Relaxed structures: Pmc21 InGaN2(010) [wurtzite (10-10)] on C2/c BiO2(100)

3 cells of InGaN2(010) on 2 of BiO2(100), with [001] along [001]; the film is strained by +3.1% and +2.1% in the plane and −1.8% along its normal. The learned potential PET-MAD placed the film on the substrate, for up to three pairs of terminations. DFT then relaxed up to 6 Å on each side of the interface, with the rest of the substrate held and the rest of the film rigid, and the same atoms of each slab alone.

The interface (32 Bi, 24 Ga, 24 In, 48 N and 64 O atoms), relaxed in r2SCAN+rVV10:
192
Lattice="0 5.5623 0 -10.3305 0 0 0 0 60.48" pbc="T T F"
Bi -6.634 1.939 7.693
Bi -1.469 1.939 7.693
O -9.929 1.126 8.224
O -4.764 1.126 8.224
O -5.696 3.796 8.162
O -0.531 3.796 8.162
O -7.973 3.048 9.189
O -2.808 3.048 9.189
O -7.32 0.514 9.306
O -2.155 0.514 9.306
Bi -6.4 4.289 10.018
Bi -1.234 4.289 10.018
Bi -9.096 1.476 10.068
Bi -3.931 1.476 10.068
O -9.949 5.327 10.909
O -4.784 5.327 10.909
O -5.487 2.612 10.953
O -0.322 2.612 10.953
O -7.3 4.745 11.827
O -2.135 4.745 11.827
O -8.207 1.957 11.882
O -3.041 1.957 11.882
Bi -6.528 1.066 12.962
Bi -1.363 1.066 12.962
Bi -8.968 3.847 12.962
Bi -3.802 3.847 12.962
O -8.186 0.163 14.057
O -3.021 0.163 14.057
O -7.31 2.945 14.057
O -2.144 2.945 14.057
O -9.996 2.335 15.031
O -4.831 2.335 15.031
O -5.499 5.116 15.031
O -0.334 5.116 15.031
Bi -9.039 0.657 15.891
Bi -3.874 0.657 15.891
Bi -6.457 3.438 15.891
Bi -1.291 3.438 15.891
O -7.414 1.76 16.75
O -2.249 1.76 16.75
O -8.082 4.541 16.75
O -2.917 4.541 16.75
O -9.892 1.15 17.724
O -4.727 1.15 17.724
O -5.604 3.931 17.724
O -0.438 3.931 17.724
Bi -6.385 0.247 18.82
Bi -1.22 0.247 18.82
Bi -9.111 3.028 18.82
Bi -3.946 3.028 18.82
O -5.604 2.126 19.916
O -0.438 2.126 19.916
O -9.892 4.907 19.916
O -4.727 4.907 19.916
O -8.082 1.516 20.89
O -2.917 1.516 20.89
O -7.414 4.297 20.89
O -2.249 4.297 20.89
Bi -6.457 2.619 21.749
Bi -1.291 2.619 21.749
Bi -9.039 5.4 21.749
Bi -3.874 5.4 21.749
O -5.499 0.941 22.609
O -0.334 0.941 22.609
O -9.996 3.722 22.609
O -4.831 3.722 22.609
O -8.186 0.331 23.583
O -3.021 0.331 23.583
O -7.31 3.112 23.583
O -2.144 3.112 23.583
Bi -8.968 2.209 24.679
Bi -3.802 2.209 24.679
Bi -6.528 4.991 24.679
Bi -1.363 4.991 24.679
O -2.062 1.357 25.661
O -3.079 4.119 25.741
O -7.256 1.335 25.775
O -8.182 4.092 25.817
O -0.33 3.506 26.711
O -9.936 0.675 26.783
O -4.838 0.653 26.864
O -5.563 3.514 26.864
Bi -1.249 1.789 27.488
Bi -3.881 4.534 27.643
Bi -6.455 1.785 27.653
Bi -9.079 4.542 27.674
O -2.193 0.05 28.239
O -3.032 2.732 28.154
O -8.19 2.807 28.408
O -7.553 0.166 28.507
O -0.606 2.17 29.359
O -5.577 2.022 29.489
O -4.307 4.809 29.832
O -9.783 4.908 29.816
Bi -3.609 1.419 29.918
Bi -9.082 1.457 30.1
In -0.216 4.29 31.767
In -3.757 4.303 31.871
N -3.715 2.174 32.095
N -0.148 2.157 32.079
In -7.153 4.263 32.138
N -7.208 2.183 32.163
Ga -1.903 1.578 32.813
N -1.962 5.141 32.771
Ga -5.477 1.604 32.857
N -8.901 5.185 32.937
N -5.414 5.19 32.92
Ga -8.856 1.611 33.047
N -1.967 2.384 34.604
Ga -1.967 4.354 34.623
N -5.411 2.404 34.665
Ga -8.896 4.369 34.739
Ga -5.397 4.368 34.726
N -8.873 2.414 34.794
N -3.669 4.958 35.538
In -3.683 1.599 35.627
N -7.139 4.963 35.559
N -0.287 4.961 35.55
In -7.114 1.593 35.67
In -0.292 1.588 35.67
N -7.141 2.18 37.732
N -3.697 2.18 37.732
N -0.254 2.18 37.732
In -7.141 4.378 37.656
In -3.697 4.378 37.656
In -0.254 4.378 37.656
Ga -8.863 1.594 38.594
Ga -5.419 1.594 38.594
Ga -1.976 1.594 38.594
N -8.863 5.184 38.669
N -5.419 5.184 38.669
N -1.976 5.184 38.669
N -8.863 2.404 40.371
N -5.419 2.404 40.371
N -1.976 2.404 40.371
Ga -8.863 4.376 40.445
Ga -5.419 4.376 40.445
Ga -1.976 4.376 40.445
N -7.141 4.961 41.307
N -3.697 4.961 41.307
N -0.254 4.961 41.307
In -7.141 1.597 41.383
In -3.697 1.597 41.383
In -0.254 1.597 41.383
In -7.141 4.378 43.397
In -3.697 4.378 43.397
In -0.254 4.378 43.397
N -7.141 2.18 43.473
N -3.697 2.18 43.473
N -0.254 2.18 43.473
Ga -8.863 1.594 44.335
Ga -5.419 1.594 44.335
Ga -1.976 1.594 44.335
N -8.863 5.184 44.409
N -5.419 5.184 44.409
N -1.976 5.184 44.409
N -8.863 2.404 46.111
N -5.419 2.404 46.111
N -1.976 2.404 46.111
Ga -8.863 4.376 46.186
Ga -5.419 4.376 46.186
Ga -1.976 4.376 46.186
N -7.141 4.961 47.048
N -3.697 4.961 47.048
N -0.254 4.961 47.048
In -7.141 1.597 47.124
In -3.697 1.597 47.124
In -0.254 1.597 47.124
In -7.141 4.398 49.15
In -3.697 4.398 49.15
In -0.254 4.398 49.15
N -7.141 2.193 49.209
N -3.697 2.193 49.209
N -0.254 2.193 49.209
Ga -8.863 1.587 50.007
Ga -5.419 1.587 50.007
Ga -1.976 1.587 50.007
N -8.863 5.193 50.148
N -5.42 5.193 50.148
N -1.976 5.193 50.148
N -8.864 2.404 51.841
N -5.42 2.404 51.841
N -1.977 2.404 51.841
Ga -8.861 4.377 52.008
Ga -5.417 4.377 52.008
Ga -1.974 4.377 52.008
In -7.141 1.398 52.564
In -3.698 1.398 52.564
In -0.254 1.398 52.564
N -7.14 4.917 52.766
N -3.696 4.917 52.766
N -0.253 4.917 52.766

The strained slab of Pmc21 InGaN2(010) [wurtzite (10-10)] alone (24 Ga, 24 In and 48 N atoms), relaxed in r2SCAN+rVV10:
96
Lattice="0 5.5623 0 -10.3305 0 0 0 0 34.56" pbc="T T F"
N -7.158 2.156 6.924
N -3.715 2.156 6.924
N -0.271 2.156 6.923
In -7.159 4.209 7.078
In -3.715 4.209 7.078
In -0.272 4.209 7.078
Ga -8.88 1.613 7.664
Ga -5.437 1.613 7.664
Ga -1.993 1.613 7.664
N -8.88 5.2 7.824
N -5.437 5.2 7.824
N -1.993 5.2 7.824
N -8.88 2.42 9.528
N -5.437 2.42 9.528
N -1.993 2.419 9.528
Ga -8.88 4.377 9.65
Ga -5.437 4.377 9.65
Ga -1.993 4.377 9.65
In -7.159 1.627 10.516
In -3.715 1.627 10.516
In -0.272 1.627 10.516
N -7.159 4.986 10.458
N -3.715 4.986 10.458
N -0.272 4.986 10.458
In -7.158 4.39 12.546
In -3.715 4.39 12.546
In -0.271 4.39 12.546
N -7.158 2.191 12.622
N -3.715 2.191 12.622
N -0.271 2.191 12.622
Ga -8.88 1.605 13.484
Ga -5.437 1.605 13.484
Ga -1.993 1.605 13.484
N -8.88 5.196 13.558
N -5.437 5.196 13.558
N -1.993 5.196 13.558
N -8.88 2.416 15.26
N -5.437 2.416 15.26
N -1.993 2.416 15.26
Ga -8.88 4.387 15.335
Ga -5.437 4.387 15.335
Ga -1.993 4.387 15.335
N -7.158 4.972 16.197
N -3.715 4.972 16.197
N -0.271 4.972 16.197
In -7.158 1.608 16.273
In -3.715 1.608 16.273
In -0.271 1.608 16.273
In -7.158 4.39 18.286
In -3.715 4.39 18.286
In -0.271 4.39 18.286
N -7.158 2.191 18.362
N -3.715 2.191 18.362
N -0.271 2.191 18.362
Ga -8.88 1.605 19.224
Ga -5.437 1.605 19.224
Ga -1.993 1.605 19.224
N -8.88 5.196 19.299
N -5.437 5.196 19.299
N -1.993 5.196 19.299
N -8.88 2.416 21
N -5.437 2.416 21
N -1.993 2.416 21
Ga -8.88 4.387 21.075
Ga -5.437 4.387 21.075
Ga -1.993 4.387 21.075
N -7.158 4.972 21.937
N -3.715 4.972 21.937
N -0.271 4.972 21.937
In -7.158 1.608 22.013
In -3.715 1.608 22.013
In -0.271 1.608 22.013
In -7.158 4.409 24.039
In -3.715 4.409 24.039
In -0.271 4.409 24.039
N -7.158 2.205 24.098
N -3.715 2.205 24.098
N -0.271 2.205 24.098
Ga -8.88 1.598 24.896
Ga -5.437 1.598 24.896
Ga -1.993 1.598 24.896
N -8.881 5.204 25.038
N -5.437 5.204 25.038
N -1.994 5.204 25.038
N -8.881 2.415 26.731
N -5.438 2.415 26.731
N -1.994 2.415 26.731
Ga -8.878 4.388 26.897
Ga -5.435 4.388 26.897
Ga -1.991 4.388 26.897
In -7.159 1.409 27.453
In -3.715 1.409 27.453
In -0.272 1.409 27.453
N -7.158 4.929 27.656
N -3.714 4.929 27.656
N -0.271 4.929 27.656

The interface (32 Bi, 24 Ga, 24 In, 48 N and 64 O atoms), relaxed in r2SCAN+rVV10:
192
Lattice="0 5.5623 0 -10.3305 0 0 0 0 60.48" pbc="T T F"
Bi -6.634 1.939 7.267
Bi -1.469 1.939 7.267
O -5.696 3.796 7.735
O -0.531 3.796 7.735
O -9.929 1.126 7.798
O -4.764 1.126 7.798
O -7.973 3.048 8.762
O -2.808 3.048 8.762
O -7.32 0.514 8.879
O -2.155 0.514 8.879
Bi -9.096 1.476 9.642
Bi -3.931 1.476 9.642
Bi -6.4 4.289 9.591
Bi -1.234 4.289 9.591
O -5.487 2.612 10.527
O -0.322 2.612 10.527
O -9.949 5.327 10.482
O -4.784 5.327 10.482
O -7.3 4.745 11.4
O -2.135 4.745 11.4
O -8.207 1.957 11.455
O -3.041 1.957 11.455
Bi -6.528 1.066 12.535
Bi -1.363 1.066 12.535
Bi -8.968 3.847 12.535
Bi -3.802 3.847 12.535
O -8.186 0.163 13.631
O -3.021 0.163 13.631
O -7.31 2.945 13.631
O -2.144 2.945 13.631
O -9.996 2.335 14.605
O -4.831 2.335 14.605
O -5.499 5.116 14.605
O -0.334 5.116 14.605
Bi -9.039 0.657 15.464
Bi -3.874 0.657 15.464
Bi -6.457 3.438 15.464
Bi -1.291 3.438 15.464
O -7.414 1.76 16.324
O -2.249 1.76 16.324
O -8.082 4.541 16.324
O -2.917 4.541 16.324
O -9.892 1.15 17.298
O -4.727 1.15 17.298
O -5.604 3.931 17.298
O -0.438 3.931 17.298
Bi -6.385 0.247 18.393
Bi -1.22 0.247 18.393
Bi -9.111 3.028 18.393
Bi -3.946 3.028 18.393
O -5.604 2.126 19.489
O -0.438 2.126 19.489
O -9.892 4.907 19.489
O -4.727 4.907 19.489
O -8.082 1.516 20.463
O -2.917 1.516 20.463
O -7.414 4.297 20.463
O -2.249 4.297 20.463
Bi -6.457 2.619 21.323
Bi -1.291 2.619 21.323
Bi -9.039 5.4 21.323
Bi -3.874 5.4 21.323
O -5.499 0.941 22.182
O -0.334 0.941 22.182
O -9.996 3.722 22.182
O -4.831 3.722 22.182
O -8.186 0.331 23.156
O -3.021 0.331 23.156
O -7.31 3.112 23.156
O -2.144 3.112 23.156
Bi -8.968 2.209 24.252
Bi -3.802 2.209 24.252
Bi -6.528 4.991 24.252
Bi -1.363 4.991 24.252
O -7.315 1.312 25.345
O -8.227 4.106 25.298
O -3.073 4.113 25.312
O -2.196 1.289 25.405
O -10.122 0.654 26.254
O -5.575 3.545 26.398
O -4.918 0.666 26.45
O -0.474 3.519 26.501
Bi -9.092 4.609 27.085
Bi -6.499 1.855 27.198
Bi -3.847 4.555 27.161
Bi -1.356 1.758 27.321
O -8.23 2.909 27.902
O -7.678 0.261 28.025
O -3.136 2.799 27.991
O -2.432 0.106 28.153
O -0.263 1.622 29.044
O -5.993 2.017 29.187
Bi -8.624 1.503 29.86
Bi -4.139 1.519 30.109
O -4.774 5.094 30.394
O -8.832 5.077 30.455
Ga -5.03 4.319 32.045
N -8.521 2.382 32.065
N -4.991 2.368 32.057
Ga -8.536 4.325 32.094
N -1.664 2.382 32.186
Ga -1.627 4.192 32.478
N -6.773 4.914 32.901
In -10.263 1.543 33.015
In -6.752 1.544 32.961
N -10.247 4.928 33.022
N -3.335 4.948 33.019
In -3.319 1.56 33.178
In -6.782 4.331 35.009
N -10.211 2.126 35.148
N -6.779 2.128 35.093
In -10.208 4.317 35.113
In -3.358 4.33 35.124
N -3.351 2.147 35.236
Ga -8.491 1.555 35.988
Ga -5.087 1.554 36.011
Ga -1.601 1.552 36.016
N -8.48 5.141 36.074
N -5.088 5.145 36.078
N -1.614 5.145 36.087
N -8.504 2.364 37.78
N -5.06 2.364 37.78
N -1.617 2.364 37.78
Ga -8.504 4.335 37.854
Ga -5.06 4.335 37.854
Ga -1.617 4.335 37.854
N -10.225 4.921 38.716
N -6.782 4.921 38.716
N -3.338 4.921 38.716
In -10.226 1.557 38.792
In -6.782 1.557 38.792
In -3.338 1.557 38.792
In -10.226 4.338 40.806
In -6.782 4.338 40.806
In -3.339 4.338 40.806
N -10.226 2.139 40.882
N -6.782 2.139 40.882
N -3.338 2.139 40.882
Ga -8.504 1.554 41.744
Ga -5.06 1.554 41.744
Ga -1.617 1.554 41.744
N -8.504 5.144 41.818
N -5.06 5.144 41.818
N -1.617 5.144 41.818
N -8.504 2.364 43.52
N -5.06 2.364 43.52
N -1.617 2.364 43.52
Ga -8.504 4.335 43.595
Ga -5.06 4.335 43.595
Ga -1.617 4.335 43.595
In -10.226 1.557 44.532
In -6.782 1.557 44.532
In -3.338 1.557 44.532
N -10.225 4.921 44.457
N -6.782 4.921 44.457
N -3.338 4.921 44.457
In -10.226 4.338 46.546
In -6.782 4.338 46.546
In -3.339 4.338 46.546
N -10.226 2.139 46.622
N -6.782 2.139 46.622
N -3.338 2.139 46.622
Ga -8.504 1.554 47.484
Ga -5.06 1.554 47.484
Ga -1.617 1.554 47.484
N -8.504 5.144 47.558
N -5.06 5.144 47.558
N -1.617 5.144 47.558
N -8.506 2.366 49.267
N -5.063 2.366 49.267
N -1.619 2.366 49.267
Ga -8.505 4.346 49.347
Ga -5.061 4.346 49.347
Ga -1.617 4.346 49.347
In -10.228 1.525 50.22
In -6.785 1.525 50.22
In -3.341 1.525 50.22
N -10.227 4.904 50.191
N -6.783 4.904 50.191
N -3.34 4.904 50.191
N -10.229 2.197 52.382
N -6.786 2.197 52.382
N -3.342 2.197 52.382
In -10.225 4.373 52.357
In -6.781 4.373 52.357
In -3.337 4.373 52.357
Ga -8.508 1.416 52.895
Ga -5.064 1.416 52.895
Ga -1.621 1.416 52.895
N -8.503 5.193 53.181
N -5.06 5.193 53.181
N -1.616 5.193 53.181

The strained slab of Pmc21 InGaN2(010) [wurtzite (10-10)] alone (24 Ga, 24 In and 48 N atoms), relaxed in r2SCAN+rVV10:
96
Lattice="0 5.5623 0 -10.3305 0 0 0 0 34.56" pbc="T T F"
N -8.512 2.409 6.762
N -5.068 2.409 6.762
N -1.625 2.409 6.762
Ga -8.512 4.19 7.065
Ga -5.069 4.19 7.065
Ga -1.625 4.19 7.065
In -10.233 1.587 7.586
In -6.79 1.587 7.586
In -3.347 1.587 7.586
N -10.234 4.978 7.576
N -6.79 4.978 7.576
N -3.347 4.978 7.576
In -10.234 4.318 9.73
In -6.79 4.318 9.73
In -3.347 4.318 9.73
N -10.234 2.138 9.76
N -6.79 2.138 9.76
N -3.347 2.138 9.76
Ga -8.512 1.576 10.6
Ga -5.068 1.576 10.6
Ga -1.625 1.576 10.6
N -8.512 5.157 10.685
N -5.069 5.157 10.685
N -1.625 5.157 10.685
N -8.512 2.372 12.39
N -5.068 2.372 12.39
N -1.625 2.372 12.39
Ga -8.512 4.343 12.465
Ga -5.068 4.343 12.465
Ga -1.625 4.343 12.465
N -10.233 4.928 13.326
N -6.79 4.928 13.326
N -3.346 4.928 13.326
In -10.233 1.564 13.402
In -6.79 1.564 13.402
In -3.346 1.564 13.402
In -10.233 4.346 15.416
In -6.79 4.346 15.416
In -3.346 4.346 15.416
N -10.233 2.147 15.492
N -6.79 2.147 15.492
N -3.346 2.147 15.492
Ga -8.512 1.561 16.354
Ga -5.068 1.561 16.354
Ga -1.625 1.561 16.354
N -8.512 5.152 16.428
N -5.068 5.152 16.428
N -1.625 5.152 16.428
N -8.512 2.372 18.13
N -5.068 2.372 18.13
N -1.625 2.372 18.13
Ga -8.512 4.343 18.205
Ga -5.068 4.343 18.205
Ga -1.625 4.343 18.205
In -10.233 1.564 19.143
In -6.79 1.564 19.143
In -3.346 1.564 19.143
N -10.233 4.928 19.067
N -6.79 4.928 19.067
N -3.346 4.928 19.067
N -10.233 2.147 21.232
N -6.79 2.147 21.232
N -3.346 2.147 21.232
In -10.233 4.346 21.156
In -6.79 4.346 21.156
In -3.346 4.346 21.156
Ga -8.512 1.561 22.095
Ga -5.068 1.561 22.095
Ga -1.625 1.561 22.095
N -8.512 5.152 22.169
N -5.068 5.152 22.169
N -1.625 5.152 22.169
N -8.514 2.374 23.877
N -5.071 2.374 23.877
N -1.627 2.374 23.877
Ga -8.512 4.354 23.957
Ga -5.069 4.354 23.957
Ga -1.625 4.354 23.957
In -10.236 1.532 24.83
In -6.793 1.532 24.83
In -3.349 1.532 24.83
N -10.235 4.911 24.801
N -6.791 4.911 24.801
N -3.348 4.911 24.801
N -10.237 2.205 26.992
N -6.794 2.205 26.992
N -3.35 2.205 26.992
In -10.232 4.381 26.967
In -6.789 4.381 26.967
In -3.345 4.381 26.967
Ga -8.515 1.423 27.505
Ga -5.072 1.423 27.505
Ga -1.628 1.423 27.505
N -8.511 5.2 27.791
N -5.068 5.2 27.791
N -1.624 5.2 27.791
